Relaxed surfaces of Cs2GaAlTe4 (I-42m)

Miller indices refer to the conventional cell with roughly a = 9.1 Å, c = 7.1 Å. A slab's termination, or an adsorbate's site, needn't be the most stable one. Unless it was free, the lattice is the bulk crystal's, which may come from another functional.

A (110) slab (2 Al, 4 Cs, 2 Ga and 8 Te atoms), relaxed in r2SCAN+rVV10:
16
Lattice="7.1283 0 0 3.5642 6.4001 0 0 0 29.1802" pbc="T T F"
Cs 7.121 3.181 8.421
Te 8.909 6.388 9.422
Ga 0.004 0.006 11.406
Al 3.565 0.003 11.399
Te 1.796 1.973 11.388
Te 5.337 4.436 11.391
Te 5.345 0.007 13.37
Cs 3.565 3.206 14.603
Cs 7.129 3.206 14.577
Te 1.78 0.007 15.81
Al 0.001 0.003 17.781
Ga 3.568 0.006 17.774
Te 5.36 1.973 17.793
Te 8.902 4.436 17.789
Te 5.345 6.388 19.758
Cs 3.557 3.181 20.759

A (301) slab (4 Al, 8 Cs, 4 Ga and 16 Te atoms), relaxed in r2SCAN+rVV10 with the first 14 atoms held:
32
Lattice="9.0511 0 0 4.5255 11.6108 0 0 0 27.2865" pbc="T T F"
Ga 0 0 11.559
Cs 4.526 0 11.559
Te 12.181 9.424 12.149
Te 10.447 5.466 12.356
Cs 4.526 3.282 12.948
Al 9.051 3.282 12.948
Te 1.396 1.098 13.54
Te 7.655 8.751 13.747
Cs 4.526 6.565 14.337
Ga 9.051 6.565 14.337
Te 7.655 4.378 14.928
Te 5.922 0.42 15.135
Cs 4.526 9.847 15.726
Al 9.051 9.847 15.726
Cs 9.27 2.195 7.726
Te 3.221 7.393 8.128
Te 3.57 2.889 9.091
Ga 4.079 5.284 9.303
Te 5.926 10.599 9.53
Cs 9.04 7.993 10.019
Al 4.557 8.435 10.16
Te 5.906 6.251 10.852
Te 7.635 2.178 11.006
Te 10.463 7.671 16.284
Te 3.139 3.599 16.432
Ga 4.496 1.412 17.123
Cs 9.067 1.844 17.277
Te 7.652 10.858 17.749
Al 4.969 4.554 17.975
Te 5.429 6.96 18.22
Te 5.842 2.457 19.158
Cs 8.791 7.619 19.556

A (201) slab (6 Al, 12 Cs, 6 Ga and 24 Te atoms), relaxed in r2SCAN+rVV10:
48
Lattice="9.0511 0 0 0 16.8871 0 0 0 26.3801" pbc="T T F"
Cs 4.746 3.665 8.079
Cs 8.838 12.059 8.078
Te 7.725 0.648 8.23
Te 5.84 9.104 8.237
Te 8.133 5.177 8.343
Te 5.495 13.637 8.365
Al 8.711 2.881 9.003
Ga 4.866 11.35 8.996
Cs 4.527 0.055 10.128
Cs 9.035 8.493 10.135
Te 3.105 6.186 10.196
Te 1.405 14.625 10.186
Al 4.515 8.377 10.425
Ga 9.046 16.816 10.432
Te 1.466 2.165 10.697
Te 3.056 10.612 10.685
Te 5.882 3.182 11.946
Te 7.689 11.626 11.943
Cs 9.03 5.438 12.166
Cs 4.531 13.879 12.158
Ga 4.538 5.455 12.297
Al 9.035 13.89 12.291
Te 5.951 7.698 12.537
Te 7.619 16.131 12.543
Te 3.094 0.173 13.837
Te 1.426 8.605 13.844
Al 4.509 2.414 14.089
Ga 0.013 10.849 14.083
Cs 0.005 2.425 14.222
Cs 4.504 10.865 14.214
Te 3.163 4.678 14.437
Te 1.356 13.121 14.434
Te 7.581 5.692 15.695
Te 5.991 14.139 15.683
Ga 4.521 16.375 15.948
Al 9.04 7.927 15.955
Te 5.93 1.678 16.194
Cs 4.51 7.811 16.245
Te 7.63 10.117 16.184
Cs 0.001 16.249 16.252
Ga 0.341 4.954 17.384
Al 4.185 13.423 17.377
Te 0.969 2.667 18.015
Te 3.608 11.127 18.037
Te 1.314 7.2 18.143
Te 3.2 15.656 18.15
Cs 4.313 4.245 18.302
Cs 0.221 12.638 18.302

A (100) slab (3 Al, 6 Cs, 3 Ga and 12 Te atoms), relaxed in r2SCAN+rVV10:
24
Lattice="7.1283 0 0 0 9.0511 0 0 0 28.2232" pbc="T T F"
Te 1.784 1.358 8.203
Te 5.344 7.693 8.203
Ga 0 0 9.596
Al 3.564 0 9.6
Cs 0 4.526 9.588
Cs 3.564 4.526 9.623
Te 5.345 1.427 10.999
Te 1.783 7.624 10.999
Te 1.779 3.136 12.709
Te 5.35 5.916 12.709
Cs 0 0 14.112
Cs 3.564 0 14.112
Al 0 4.526 14.112
Ga 3.564 4.526 14.112
Te 5.35 3.136 15.514
Te 1.779 5.916 15.514
Te 1.783 1.427 17.224
Te 5.345 7.624 17.224
Ga 0 0 18.627
Al 3.564 0 18.623
Cs 0 4.526 18.635
Cs 3.564 4.526 18.6
Te 5.344 1.358 20.021
Te 1.784 7.693 20.021

A (110) slab (3 Al, 6 Cs, 3 Ga and 12 Te atoms), relaxed in r2SCAN+rVV10 with the first 10 atoms held:
24
Lattice="7.1283 0 0 3.5642 6.4001 0 0 0 35.5802" pbc="T T F"
Cs 3.564 3.2 14.59
Cs 7.128 3.2 14.59
Te 1.781 0 15.816
Al 0 0 17.79
Ga 3.564 0 17.79
Te 5.348 1.974 17.79
Te 8.912 4.426 17.79
Te 1.781 0 19.764
Cs 3.564 3.2 20.99
Cs 7.128 3.2 20.99
Cs 7.121 3.181 8.421
Te 8.909 6.389 9.422
Ga 0.004 0.006 11.406
Al 3.565 0.003 11.399
Te 1.796 1.973 11.388
Te 5.337 4.436 11.391
Te 5.345 0.007 13.37
Te 5.345 0.007 22.21
Ga 0.004 0.006 24.174
Al 3.565 0.003 24.182
Te 1.796 1.973 24.193
Te 5.337 4.436 24.189
Te 8.909 6.389 26.158
Cs 7.121 3.181 27.159
